Relaxed point defects in InSb (F-43m)

Each is one defect in a periodic cell, named by the atoms that it adds and removes. Nearby atoms may have rearranged, and its site needn't be the most stable one. Unless it was free, the lattice is the bulk crystal's, which may come from another functional.

One interstitial O atom (In27OSb27, charge -2), relaxed in r2SCAN:
55
Lattice="9.8343 0 -9.8343 0 9.8343 -9.8343 9.8343 9.8343 0" pbc="T T T"
Sb 14.75 14.745 -18.173
Sb 11.467 11.473 -18.033
Sb 18.02 18.024 -18.021
In 16.086 13.432 -16.077
In 13.441 16.086 -16.07
Sb 11.329 14.758 -14.757
O 14.757 14.768 -14.751
Sb 14.753 18.202 -14.753
Sb 11.462 8.214 -14.724
Sb 14.749 11.346 -14.749
Sb 8.232 11.453 -14.714
Sb 18.179 14.755 -14.749
In 13.431 13.448 -13.427
In 16.069 16.085 -13.434
In 6.568 13.108 -13.1
In 9.83 9.811 -12.955
Sb 8.046 8.048 -11.622
Sb 11.579 11.569 -11.584
Sb 11.457 4.957 -11.454
Sb 14.725 8.212 -11.458
Sb 18.034 11.478 -11.473
Sb 11.483 18.025 -11.483
Sb 4.954 11.451 -11.437
Sb 8.229 14.719 -11.44
Sb 14.755 14.755 -11.324
In 6.58 3.263 -9.777
In 3.259 6.574 -9.773
In 9.832 6.729 -9.837
In 6.713 9.811 -9.839
In 12.955 9.812 -9.835
In 9.832 12.938 -9.835
In 9.832 19.652 -9.836
Sb 8.214 4.958 -8.213
Sb 4.944 8.215 -8.208
Sb 14.714 11.447 -8.237
Sb 11.436 14.717 -8.234
Sb 11.612 8.055 -8.057
Sb 8.087 11.565 -8.086
In 9.837 9.809 -6.708
In 6.578 0.082 -6.576
In 9.781 3.264 -6.577
In 0.062 6.575 -6.576
In 3.26 9.795 -6.573
In 13.1 13.104 -6.575
In 6.547 6.547 -6.545
Sb 11.437 11.449 -4.957
Sb 4.914 4.885 -4.921
Sb 8.205 8.214 -4.941
In 3.26 0.08 -3.259
In 0.061 3.264 -3.258
In 3.291 6.546 -3.287
In 9.777 6.575 -3.258
In 6.572 9.796 -3.256
In 3.255 3.26 -0.054
In 6.574 6.569 -0.054

One interstitial O atom (In27OSb27), loosely relaxed in r2SCAN:
55
Lattice="9.8343 0 -9.8343 0 9.8343 -9.8343 9.8343 9.8343 0" pbc="T T T"
In 16.302 16.291 -19.651
In 19.456 19.49 -19.586
Sb 17.872 17.873 -17.95
Sb 11.233 11.169 -17.86
Sb 14.709 14.727 -17.918
In 13.124 9.781 -16.296
In 16.401 13.084 -16.337
In 19.638 16.344 -16.338
In 16.338 19.639 -16.341
Sb 8.285 11.456 -14.861
Sb 11.455 8.152 -14.716
Sb 14.75 11.45 -14.701
Sb 18.017 14.714 -14.671
Sb 11.464 14.77 -14.707
Sb 14.7 18.057 -14.659
In 6.671 13.083 -13.228
In 9.828 9.831 -13.108
In 16.393 9.819 -13.059
In 13.098 13.101 -13.089
In 9.83 16.408 -13.058
In 16.36 16.381 -13.079
In 9.847 3.25 -13.029
In 3.231 9.884 -13.002
Sb 5.03 11.526 -11.575
Sb 11.44 5.001 -11.481
Sb 8.155 8.23 -11.472
Sb 11.455 11.463 -11.457
Sb 8.174 14.735 -11.471
Sb 14.734 8.181 -11.435
Sb 18.016 11.447 -11.403
Sb 14.716 14.752 -11.439
Sb 11.426 18.05 -11.396
In 3.247 6.56 -9.793
In 9.815 6.635 -9.829
In 13.101 9.842 -9.805
In 6.537 9.89 -9.83
In 9.823 13.117 -9.823
In 16.362 13.104 -9.809
O 2.453 11.634 -9.604
Sb 8.167 4.968 -8.231
Sb 4.899 8.234 -8.203
Sb 11.46 8.221 -8.156
Sb 8.197 11.478 -8.171
Sb 14.736 11.469 -8.157
Sb 11.454 14.739 -8.161
In 9.861 3.386 -6.616
In 6.545 6.603 -6.569
In 3.284 3.295 -6.514
In 13.086 6.599 -6.491
In 9.825 9.854 -6.506
Sb 4.953 4.934 -4.912
Sb 8.189 8.195 -4.885
Sb 11.471 11.489 -4.876
In 3.289 6.562 -3.278
In 3.506 3.51 -0.239
